Relaxed point defects in Ba2La3Si3O12F (P63/m)

Each is one defect in a periodic cell, named by the atoms that it adds and removes. Nearby atoms may have rearranged, and its site needn't be the most stable one. Unless it was free, the lattice is the bulk crystal's, which may come from another functional.

Si in place of one O atom (Ba8F4La12O47Si13, charge +6), loosely relaxed in r2SCAN:
84
Lattice="4.9683 -8.6054 0 -4.9683 -8.6054 0 0 0 -14.7902" pbc="T T T"
Ba 0.197 -11.414 -14.743
O 0.838 -14.192 -14.25
O 2.059 -9.311 -14.161
O 1.097 -3.277 -13.85
Si 1.786 -13.839 -12.956
F -4.906 -8.642 -13.034
O -1.7 -5.917 -13.001
O 1.944 -12.218 -12.87
O -0.316 -9.276 -12.88
Si 1.228 -8.725 -12.852
La 3.748 -6.559 -12.878
O -1.551 -12.686 -12.796
La 3.676 -10.662 -12.775
O 1.306 -7.109 -12.83
Si -2.773 -11.748 -12.675
La -2.508 -8.217 -12.647
O 0.97 -14.567 -11.728
O -3.024 -10.561 -11.72
O 2.12 -9.335 -11.603
Ba 0.199 -11.403 -10.988
Ba 0.061 -5.766 -10.976
O -0.712 -2.927 -10.663
O 3.054 -6.487 -10.551
O -1.949 -7.693 -10.494
O 1.843 -4.41 -9.382
O -1.236 -9.994 -9.337
F -4.845 -8.613 -9.309
Si 3.108 -5.444 -9.273
O -1.89 -4.895 -9.252
Si -1.609 -3.299 -9.313
La 1.268 -14.992 -9.165
O -0.434 -13.275 -9.238
O 2.028 -11.001 -9.194
La -3.567 -10.718 -9.165
La 2.581 -8.586 -9.18
Si -1.134 -8.39 -9.247
O 0.378 -7.801 -9.236
O -0.62 -2.903 -8.053
O 2.956 -6.421 -7.953
O -1.953 -7.823 -7.946
Ba 0.009 -11.41 -7.415
Ba 0.138 -5.71 -7.426
O -2.713 -10.691 -6.92
O 2.216 -9.255 -6.785
O 0.864 -14.726 -6.693
La 3.578 -10.988 -5.87
La -2.273 -8.479 -5.759
O -1.622 -12.786 -5.612
O 1.796 -12.41 -5.639
Si -2.838 -11.709 -5.642
La 3.684 -6.48 -5.561
O 0.657 -3.756 -5.565
Si 1.697 -14.033 -5.455
O -0.141 -9.356 -5.506
Si 1.359 -8.72 -5.477
O 1.332 -7.102 -5.496
O -1.802 -6.13 -5.391
F 0.117 -0.238 -5.294
O -2.604 -10.696 -4.35
O 2.187 -9.302 -4.167
O 0.795 -14.349 -4.113
Ba 0.113 -5.554 -3.762
Ba 0.017 -11.462 -3.7
O -0.967 -3.036 -3.455
La 0.599 -1.261 -3.226
O 2.516 -6.386 -2.936
O -2.603 -8.337 -2.803
Si -1.589 -3.335 -1.992
F 4.598 -8.225 -1.863
O -0.696 -13.237 -1.757
La 2.194 -8.652 -1.797
La 1.19 -14.862 -1.742
O 2.063 -11.088 -1.71
Si 2.912 -5.472 -1.656
O -1.712 -4.91 -1.684
O -0.284 -9.146 -1.602
Si -1.872 -8.904 -1.464
O 1.613 -4.352 -1.474
O -2.708 -10.4 -1.055
O -0.321 -2.609 -1.043
Si 1.222 -3.003 -0.696
O 2.768 -6.454 -0.373
O -2.275 -7.885 -0.283
Ba -0.069 -6.334 -0.092

Si in place of one O atom (Ba8F4La12O47Si13, charge -2), loosely relaxed in r2SCAN:
84
Lattice="4.9683 -8.6054 0 -4.9683 -8.6054 0 0 0 -14.7902" pbc="T T T"
Ba 0.028 -5.608 -14.728
O 0.918 -14.628 -14.176
O 2.132 -9.258 -14.225
Si -1.978 -12.67 -13.96
O -3.947 -10.194 -13.871
O -0.316 -9.313 -13.064
O 1.934 -12.334 -12.971
Si 1.188 -8.715 -12.975
O 1.247 -7.109 -12.978
La 3.682 -6.605 -12.987
Si 1.724 -13.948 -12.905
La 3.703 -10.639 -12.857
La -2.545 -8.464 -12.894
Si 1.59 -2.875 -12.878
O -1.821 -6.123 -12.841
O 0.198 -3.745 -12.619
F -0.056 -17.103 -12.089
O 0.785 -14.311 -11.609
O 1.917 -9.313 -11.632
O -2.984 -10.615 -11.505
Ba -0.182 -11.487 -11.237
Ba 0.072 -5.777 -11.055
O -2.079 -7.824 -10.488
O 2.859 -6.511 -10.536
O -0.881 -2.495 -10.368
La 1.222 -14.967 -9.284
O -0.599 -13.29 -9.268
La 2.481 -8.698 -9.293
Si 2.965 -5.485 -9.255
O -1.9 -4.849 -9.329
O 1.763 -11.102 -9.216
La -3.697 -10.69 -9.201
O -1.298 -10.057 -9.23
Si -1.264 -8.442 -9.2
O 0.265 -7.868 -9.184
O 1.7 -4.442 -9.236
Si -1.761 -3.226 -9.197
F 0.011 -17.133 -8.969
O 2.877 -6.49 -7.959
O -2.095 -7.859 -7.909
O -0.859 -2.913 -7.853
Ba -0.026 -11.487 -7.393
Ba 0.015 -5.72 -7.439
O 0.822 -14.318 -6.897
O 2.136 -9.365 -6.9
O -2.861 -10.719 -6.821
Si 1.729 -13.957 -5.57
O -1.672 -12.778 -5.566
O -0.199 -9.375 -5.561
Si 1.319 -8.77 -5.612
F -4.929 -8.663 -5.601
O 1.3 -7.153 -5.607
La 3.699 -6.505 -5.598
O -1.826 -6.138 -5.585
O 0.631 -3.947 -5.559
O 1.933 -12.335 -5.499
Si -2.94 -11.74 -5.528
La -2.431 -8.57 -5.499
La -1.173 -2.263 -5.517
O 0.822 -14.508 -4.321
O 2.201 -9.305 -4.334
O -2.796 -10.732 -4.244
Ba -0.056 -11.493 -3.749
Ba 0.042 -5.808 -3.676
O 3.041 -6.573 -3.233
O -0.608 -3.018 -3.194
O -1.983 -7.869 -3.147
O 2.002 -11.057 -2.148
O -0.452 -13.339 -1.957
F -4.84 -8.778 -1.961
La 2.579 -8.673 -1.957
O 1.762 -4.665 -2.01
Si -1.636 -3.357 -1.975
Si 3.12 -5.563 -1.902
O -1.982 -4.954 -1.92
O -1.255 -10.088 -1.794
Si -1.214 -8.468 -1.816
O 0.32 -7.895 -1.798
La -3.751 -6.52 -1.838
La -3.545 -10.953 -1.512
O 3.215 -6.719 -0.725
O -2.088 -7.894 -0.555
O -0.851 -2.953 -0.6
Ba 0.442 -11.353 -0.132

Si in place of one O atom (Ba8F4La12O47Si13, charge +3, atomic moments summing to 0.5 μB), loosely relaxed in r2SCAN:
84
Lattice="4.9683 -8.6054 0 -4.9683 -8.6054 0 0 0 -14.7902" pbc="T T T"
Ba 0.333 -11.528 -14.647
O 0.842 -14.282 -14.181
O 2.097 -9.353 -14.233
O 0.639 -3.979 -13.112
Si -2.898 -11.863 -12.965
F -4.879 -8.604 -13.039
Si 1.782 -13.928 -12.875
O -0.222 -9.399 -12.907
Si 1.296 -8.777 -12.905
O 1.298 -7.162 -12.895
La 3.711 -6.526 -12.855
O -1.781 -6.126 -12.909
La -1.122 -2.156 -12.935
O -1.597 -12.79 -12.811
O 2.073 -12.32 -12.848
La -2.409 -8.434 -12.765
O -2.972 -10.654 -11.898
O 2.203 -9.355 -11.66
O 0.864 -14.422 -11.612
Ba 0.108 -11.51 -11.077
Ba 0.071 -5.712 -11.043
O -0.734 -2.888 -10.594
O -2.053 -7.786 -10.526
O 3 -6.507 -10.492
O -1.283 -10.049 -9.361
La -3.634 -10.774 -9.295
F -4.89 -8.628 -9.259
Si -1.204 -8.437 -9.281
O 0.315 -7.858 -9.28
Si -1.662 -3.287 -9.289
La 1.239 -15.018 -9.193
O -0.5 -13.307 -9.159
O 1.932 -11.041 -9.233
La 2.528 -8.643 -9.238
Si 3.054 -5.496 -9.186
O -1.918 -4.896 -9.24
O 1.779 -4.473 -9.249
O -1.993 -7.866 -7.957
O -0.712 -2.855 -8.013
O 2.917 -6.513 -7.898
Ba -0.016 -11.377 -7.414
Ba 0.042 -5.752 -7.412
O -2.857 -10.713 -6.949
O 2.112 -9.291 -6.806
O 0.824 -14.784 -6.677
La 3.605 -10.912 -5.751
O -1.674 -12.813 -5.723
O 1.816 -12.424 -5.699
Si -2.922 -11.764 -5.69
La -2.432 -8.532 -5.713
O 0.601 -3.865 -5.554
Si 1.665 -14.037 -5.473
O -0.236 -9.333 -5.513
Si 1.278 -8.722 -5.495
O 1.272 -7.103 -5.484
La 3.636 -6.494 -5.474
O -1.853 -6.17 -5.387
F 0.102 -0.332 -4.99
O -2.654 -10.778 -4.392
O 2.132 -9.293 -4.215
O 0.747 -14.288 -4.131
Ba -0.052 -11.493 -3.748
Ba -0.011 -5.656 -3.667
O -0.979 -2.983 -3.368
O 2.549 -6.113 -3.026
O -2.479 -8.257 -2.944
La 0.776 -1.545 -2.821
F 4.656 -8.168 -2.078
O 1.809 -11.053 -1.91
O -0.004 -8.217 -1.86
Si -1.731 -3.216 -1.912
La 2.303 -8.612 -1.798
La 1.213 -14.888 -1.749
O -0.549 -13.233 -1.731
Si -1.547 -8.631 -1.653
Si 2.968 -5.316 -1.679
O -1.883 -4.83 -1.712
O -1.718 -10.309 -1.389
O 1.884 -3.999 -1.412
O -0.752 -2.504 -0.814
Si -2.872 -11.213 -0.489
O 2.761 -6.368 -0.456
O -2.195 -7.857 -0.39
Ba -0.026 -5.892 -0.004

Si in place of one O atom (Ba8F4La12O47Si13, charge +5, atomic moments summing to 0.5 μB), loosely relaxed in r2SCAN:
84
Lattice="4.9683 -8.6054 0 -4.9683 -8.6054 0 0 0 -14.7902" pbc="T T T"
Ba 0.155 -11.404 -14.711
O 0.863 -14.229 -14.23
O 2.103 -9.313 -14.166
O 1.106 -3.098 -13.874
F -4.915 -8.607 -12.967
La -1.222 -15.071 -12.856
Si 1.799 -13.862 -12.928
O -1.533 -12.662 -12.95
O 2.007 -12.239 -12.91
O -0.262 -9.265 -12.898
Si 1.28 -8.724 -12.854
O -1.727 -6.012 -12.948
La 3.721 -10.672 -12.768
O 1.349 -7.11 -12.822
La -2.474 -8.379 -12.667
Si -2.935 -12.028 -12.506
O 0.926 -14.449 -11.669
O -2.895 -10.648 -11.686
O 2.141 -9.35 -11.598
Ba 0.138 -11.436 -11.067
Ba 0.057 -5.769 -10.982
O -0.738 -2.918 -10.642
O -1.993 -7.744 -10.501
O 3.042 -6.487 -10.504
O -1.225 -10.01 -9.316
F -4.854 -8.627 -9.291
Si -1.15 -8.405 -9.254
O 1.805 -4.457 -9.252
Si -1.642 -3.3 -9.306
La 1.248 -14.995 -9.187
O -0.466 -13.267 -9.2
O 1.983 -11.018 -9.212
La -3.568 -10.747 -9.223
La 2.565 -8.611 -9.193
O 0.363 -7.815 -9.246
Si 3.092 -5.463 -9.214
O -1.908 -4.899 -9.238
O -0.651 -2.884 -8.056
O -1.95 -7.811 -7.951
O 2.979 -6.47 -7.913
Ba 0.015 -11.393 -7.402
Ba 0.105 -5.723 -7.419
O -2.727 -10.68 -6.943
O 2.181 -9.27 -6.794
O 0.861 -14.729 -6.684
La 3.581 -10.981 -5.874
La -2.287 -8.477 -5.771
Si -2.844 -11.704 -5.672
O -1.623 -12.777 -5.628
O 1.794 -12.402 -5.639
O 0.661 -3.772 -5.589
Si 1.69 -14.024 -5.451
O -0.155 -9.345 -5.49
Si 1.349 -8.717 -5.477
O 1.327 -7.1 -5.501
La 3.679 -6.473 -5.543
O -1.811 -6.126 -5.382
F 0.108 -0.224 -5.3
O -2.608 -10.693 -4.378
O 2.194 -9.29 -4.176
O 0.788 -14.324 -4.104
Ba 0.115 -5.559 -3.754
Ba 0.01 -11.449 -3.691
O -0.973 -3.035 -3.493
La 0.611 -1.257 -3.221
O 2.529 -6.348 -2.955
O -2.582 -8.288 -2.845
Si -1.572 -3.311 -2.012
F 4.614 -8.188 -1.878
La 2.189 -8.635 -1.787
La 1.221 -14.84 -1.728
O -0.68 -13.245 -1.742
O 2.071 -11.079 -1.722
Si 2.911 -5.458 -1.652
O -1.686 -4.885 -1.686
O -0.26 -9.115 -1.648
Si -1.85 -8.879 -1.513
O 1.628 -4.336 -1.448
O -2.686 -10.373 -1.179
O -0.296 -2.569 -1.105
Si 1.254 -2.955 -0.69
O 2.759 -6.478 -0.397
O -2.251 -7.884 -0.31
Ba -0.071 -6.292 -0.036

Si in place of one O atom (Ba8F4La12O47Si13, charge -1, atomic moments summing to 0.4 μB), loosely relaxed in r2SCAN:
84
Lattice="4.9683 -8.6054 0 -4.9683 -8.6054 0 0 0 -14.7902" pbc="T T T"
Ba -0.021 -5.672 -14.786
O 0.898 -14.634 -14.166
O 2.14 -9.28 -14.229
Si -1.946 -12.714 -13.9
O -3.847 -10.177 -13.922
O -0.309 -9.335 -13.07
O 1.895 -12.327 -12.973
Si 1.198 -8.726 -12.982
O 1.251 -7.113 -12.99
Si 1.709 -13.945 -12.906
Si -3.342 -11.415 -12.89
La 3.697 -10.693 -12.885
La -2.532 -8.412 -12.883
La 3.713 -6.691 -12.938
O -1.815 -6.08 -12.849
O 0.304 -3.775 -12.694
F 4.929 -8.565 -12.127
O 0.782 -14.34 -11.612
O 1.949 -9.315 -11.647
O -2.92 -10.589 -11.527
Ba -0.131 -11.466 -11.185
Ba 0.059 -5.763 -11.036
O 2.87 -6.499 -10.555
O -2.058 -7.815 -10.498
O -0.852 -2.591 -10.428
La 1.229 -14.979 -9.253
O -0.585 -13.285 -9.269
La 2.485 -8.694 -9.276
Si 2.98 -5.483 -9.261
O -1.901 -4.864 -9.314
O 1.786 -11.1 -9.233
La -3.691 -10.701 -9.196
O -1.293 -10.057 -9.222
Si -1.259 -8.44 -9.203
O 0.271 -7.866 -9.186
O 1.712 -4.444 -9.248
Si -1.745 -3.241 -9.218
F 0.014 -17.151 -9.023
O 2.886 -6.493 -7.97
O -2.096 -7.858 -7.915
O -0.842 -2.892 -7.883
Ba -0.012 -11.484 -7.373
Ba 0.021 -5.724 -7.436
O 0.815 -14.312 -6.881
O 2.127 -9.37 -6.89
O -2.877 -10.715 -6.805
Si 1.727 -13.948 -5.558
O -1.675 -12.765 -5.554
O -0.211 -9.369 -5.555
Si 1.311 -8.772 -5.6
F -4.94 -8.647 -5.592
O 1.305 -7.154 -5.598
La 3.698 -6.494 -5.592
O -1.833 -6.139 -5.581
O 1.937 -12.327 -5.491
Si -2.952 -11.74 -5.514
La -2.447 -8.563 -5.502
O 0.618 -3.947 -5.541
La -1.174 -2.243 -5.528
O 0.816 -14.481 -4.303
O 2.177 -9.327 -4.318
O -2.816 -10.742 -4.217
Ba -0.042 -11.471 -3.752
Ba 0.024 -5.819 -3.691
O 3.036 -6.576 -3.224
O -0.635 -2.972 -3.175
O -2.019 -7.882 -3.135
O 1.983 -11.049 -2.081
La 2.569 -8.665 -1.958
O 1.726 -4.665 -2.003
Si -1.649 -3.349 -1.954
La 1.204 -15.109 -1.854
O -0.487 -13.327 -1.938
F -4.853 -8.761 -1.943
Si 3.089 -5.562 -1.902
O -1.989 -4.945 -1.93
O -1.301 -10.079 -1.752
Si -1.234 -8.457 -1.807
O 0.31 -7.913 -1.822
La -3.59 -10.933 -1.633
O 3.131 -6.692 -0.696
O -0.837 -2.977 -0.582
O -2.049 -7.82 -0.536
Ba 0.406 -11.346 -0.138

Si in place of one O atom (Ba8F4La12O47Si13, charge -3, atomic moments summing to 0.5 μB), loosely relaxed in r2SCAN:
84
Lattice="4.9683 -8.6054 0 -4.9683 -8.6054 0 0 0 -14.7902" pbc="T T T"
Ba 0.1 -5.516 -14.714
O 2.07 -9.292 -14.252
O 0.962 -14.617 -14.182
Si -2.052 -12.671 -13.942
O -4.017 -10.144 -13.813
O -0.34 -9.321 -13.052
Si 1.163 -8.723 -12.992
O 1.24 -7.126 -12.996
La 3.711 -6.552 -12.991
Si 1.76 -13.946 -12.899
O 1.957 -12.332 -12.937
La 3.665 -10.597 -12.858
La -2.549 -8.461 -12.892
O -1.787 -6.12 -12.851
Si 1.542 -2.856 -12.865
O 0.152 -3.7 -12.53
F 4.87 -8.488 -11.993
O 0.845 -14.342 -11.595
O 1.878 -9.325 -11.636
O -2.984 -10.606 -11.491
Ba -0.194 -11.493 -11.262
Ba 0.099 -5.81 -11.07
O -2.057 -7.82 -10.479
O 2.858 -6.52 -10.529
O -0.919 -2.385 -10.317
O -1.869 -4.834 -9.366
La 1.243 -14.965 -9.302
O -0.599 -13.297 -9.277
La 2.511 -8.72 -9.325
Si 2.965 -5.49 -9.255
O 1.744 -11.123 -9.196
La -3.7 -10.682 -9.213
O -1.294 -10.059 -9.231
Si -1.244 -8.446 -9.196
O 0.288 -7.883 -9.177
O 1.702 -4.443 -9.244
Si -1.766 -3.214 -9.186
F 0.032 -17.117 -8.916
O 2.871 -6.486 -7.955
O -2.067 -7.854 -7.904
O -0.867 -2.939 -7.834
Ba -0.035 -11.495 -7.402
Ba 0.021 -5.721 -7.447
O 0.829 -14.321 -6.913
O -2.847 -10.74 -6.866
O 2.154 -9.351 -6.907
Si 1.73 -13.963 -5.582
O -1.679 -12.803 -5.596
Si -2.933 -11.746 -5.562
O -0.191 -9.384 -5.589
Si 1.321 -8.768 -5.624
F -4.919 -8.68 -5.613
O 1.289 -7.151 -5.611
La 3.699 -6.53 -5.603
O -1.816 -6.126 -5.594
O 0.634 -3.943 -5.573
O 1.918 -12.339 -5.508
La -2.421 -8.572 -5.496
La -1.176 -2.273 -5.495
O 0.824 -14.535 -4.344
O -2.767 -10.719 -4.303
O 2.196 -9.301 -4.342
Ba -0.07 -11.51 -3.759
Ba 0.045 -5.781 -3.66
O 3.04 -6.584 -3.25
O -1.961 -7.861 -3.163
O -0.647 -3.04 -3.215
O 1.97 -11.06 -2.172
O -0.43 -13.361 -1.97
O 1.8 -4.655 -2.026
Si -1.66 -3.349 -1.976
F 0.088 -0.175 -1.961
La 2.547 -8.689 -1.935
Si 3.136 -5.575 -1.918
O -1.991 -4.951 -1.905
O -1.156 -10.09 -1.848
Si -1.198 -8.476 -1.831
O 0.306 -7.827 -1.78
La -3.744 -6.548 -1.827
La -3.506 -10.936 -1.36
O 3.254 -6.732 -0.743
O -2.146 -7.996 -0.581
O -0.913 -2.9 -0.598
Ba 0.429 -11.427 -0.124

Si in place of one La atom (Ba8F4La11O48Si13, charge +1), loosely relaxed in r2SCAN:
84
Lattice="4.9683 -8.6054 0 -4.9683 -8.6054 0 0 0 -14.7902" pbc="T T T"
Ba -0.001 -5.572 -14.724
O -2.745 -10.359 -14.385
O 0.806 -14.469 -14.26
O 1.957 -9.47 -14.313
Si -2.081 -8.911 -13.557
O -0.454 -9.262 -13.321
Si 1.132 -8.781 -13.08
O -1.659 -12.473 -13
Si -2.858 -11.372 -13.045
O 1.211 -7.178 -12.973
F 4.436 -8.626 -12.877
O -2.454 -7.443 -12.902
La 3.626 -6.394 -12.918
Si -3.189 -5.958 -12.936
O -2.075 -4.754 -12.944
O 0.715 -3.534 -12.89
La -1.283 -2.237 -12.923
O -2.589 -10.025 -12.115
O 1.729 -9.538 -11.757
O 0.75 -14.415 -11.672
Ba -0.107 -11.355 -11.073
Ba -0.128 -5.714 -11.079
O 2.798 -6.451 -10.565
O -0.822 -2.707 -10.52
O -2.025 -7.511 -10.271
O -0.636 -13.226 -9.296
O -1.381 -9.978 -9.272
Si 2.923 -5.422 -9.279
O 1.649 -4.384 -9.312
La 1.21 -14.957 -9.221
O 1.825 -10.997 -9.237
La 2.439 -8.615 -9.217
O -1.937 -4.79 -9.199
Si -1.728 -3.181 -9.223
F -0.02 -17.138 -9.132
La -3.717 -10.648 -9.132
Si -1.283 -8.355 -9.115
O 0.276 -7.854 -9.087
O 2.844 -6.419 -7.971
O -0.801 -2.728 -7.936
O -2.093 -7.895 -7.762
Ba -0.021 -11.444 -7.38
Ba -0.014 -5.699 -7.386
O 0.78 -14.354 -6.81
O -2.921 -10.701 -6.84
O 2.14 -9.298 -6.822
O -1.708 -12.738 -5.574
O 1.95 -12.308 -5.555
Si -2.987 -11.728 -5.557
La 3.652 -6.459 -5.563
Si 1.705 -13.926 -5.52
O -0.23 -9.372 -5.525
Si 1.279 -8.744 -5.533
F -4.954 -8.597 -5.477
La -2.443 -8.53 -5.502
O 1.274 -7.125 -5.531
O -1.865 -6.136 -5.467
O 0.57 -3.905 -5.539
La -1.216 -2.178 -5.537
O -2.866 -10.723 -4.256
O 0.779 -14.349 -4.222
O 2.116 -9.322 -4.235
Ba 0.026 -11.513 -3.755
Ba 0.033 -5.726 -3.653
O 2.848 -6.474 -3.116
O -0.72 -2.901 -3.148
O -2.152 -7.949 -2.966
La -3.635 -10.694 -1.969
La 1.195 -15.039 -1.853
O 1.917 -11.086 -1.909
F 4.946 -8.601 -1.887
Si -1.656 -3.291 -1.855
O -0.561 -13.324 -1.84
O -1.112 -10.145 -1.849
La 2.439 -8.656 -1.849
Si -1.193 -8.537 -1.77
O 0.238 -7.768 -1.763
Si 2.973 -5.48 -1.814
O -1.92 -4.912 -1.798
O 1.725 -4.417 -1.771
O -0.758 -2.83 -0.552
O 2.873 -6.478 -0.513
O -2.013 -8.132 -0.379
Ba 0.174 -11.633 -0.033

Si in place of one La atom (Ba8F4La11O48Si13, charge +2, atomic moments summing to 0.9 μB), loosely relaxed in r2SCAN:
84
Lattice="4.9683 -8.6054 0 -4.9683 -8.6054 0 0 0 -14.7902" pbc="T T T"
Ba 0.009 -5.574 -14.748
O -2.731 -10.37 -14.358
O 1.974 -9.453 -14.297
O 0.84 -14.54 -14.224
Si -2.055 -8.949 -13.507
O -0.427 -9.289 -13.267
Si 1.151 -8.776 -13.056
O -1.649 -12.5 -12.998
Si -2.842 -11.396 -13.026
O 1.213 -7.171 -12.96
F 4.488 -8.628 -12.856
La 3.629 -6.401 -12.936
Si -3.17 -5.973 -12.892
O -2.044 -4.789 -12.922
O 0.722 -3.543 -12.877
La -1.269 -2.221 -12.944
O -2.422 -7.48 -12.777
O -2.567 -10.061 -12.077
O 1.773 -9.52 -11.735
O 0.764 -14.408 -11.634
Ba -0.034 -11.421 -11.114
Ba -0.073 -5.626 -11.104
O 2.821 -6.436 -10.575
O -0.814 -2.734 -10.524
O -2.149 -7.605 -10.306
O -0.659 -13.199 -9.28
O -1.332 -10.025 -9.301
Si 2.908 -5.42 -9.281
O 1.633 -4.389 -9.312
La 1.091 -14.884 -9.197
O 1.828 -11.011 -9.241
La 2.457 -8.627 -9.246
Si -1.231 -8.428 -9.183
O 0.265 -7.832 -9.222
O -1.963 -4.821 -9.229
Si -1.733 -3.207 -9.233
F -0.014 -17.131 -9.146
La -3.735 -10.66 -9.136
O 2.851 -6.429 -7.986
O -2.112 -7.839 -7.94
O -0.804 -2.759 -7.946
Ba 0 -11.444 -7.357
Ba -0.021 -5.69 -7.414
O 2.096 -9.299 -6.855
O 0.772 -14.342 -6.825
O -2.916 -10.663 -6.85
O -1.713 -12.715 -5.581
Si -2.992 -11.704 -5.569
O -0.267 -9.324 -5.562
Si 1.259 -8.725 -5.557
O 0.567 -3.885 -5.559
F 0.002 -17.191 -5.505
Si 1.701 -13.934 -5.524
O 1.964 -12.322 -5.547
La -2.475 -8.531 -5.46
O 1.265 -7.105 -5.55
La 3.632 -6.444 -5.546
O -1.879 -6.173 -5.502
La -1.229 -2.166 -5.533
O -2.877 -10.693 -4.267
O 2.082 -9.315 -4.258
O 0.778 -14.365 -4.231
Ba 0.02 -11.49 -3.75
Ba 0.024 -5.709 -3.635
O 2.843 -6.458 -3.119
O -0.723 -2.895 -3.146
O -2.187 -7.965 -2.915
La -3.641 -10.686 -1.964
O 1.916 -11.067 -1.907
La 2.424 -8.641 -1.854
F 4.934 -8.598 -1.871
Si -1.663 -3.284 -1.854
La 1.183 -15.032 -1.845
O -0.555 -13.315 -1.834
O -1.118 -10.132 -1.809
Si 2.975 -5.468 -1.814
O -1.938 -4.904 -1.793
O 1.731 -4.402 -1.772
Si -1.202 -8.524 -1.72
O 0.225 -7.752 -1.747
O 2.881 -6.469 -0.512
O -0.759 -2.828 -0.549
O -1.988 -8.121 -0.294
Ba 0.188 -11.626 -0.02
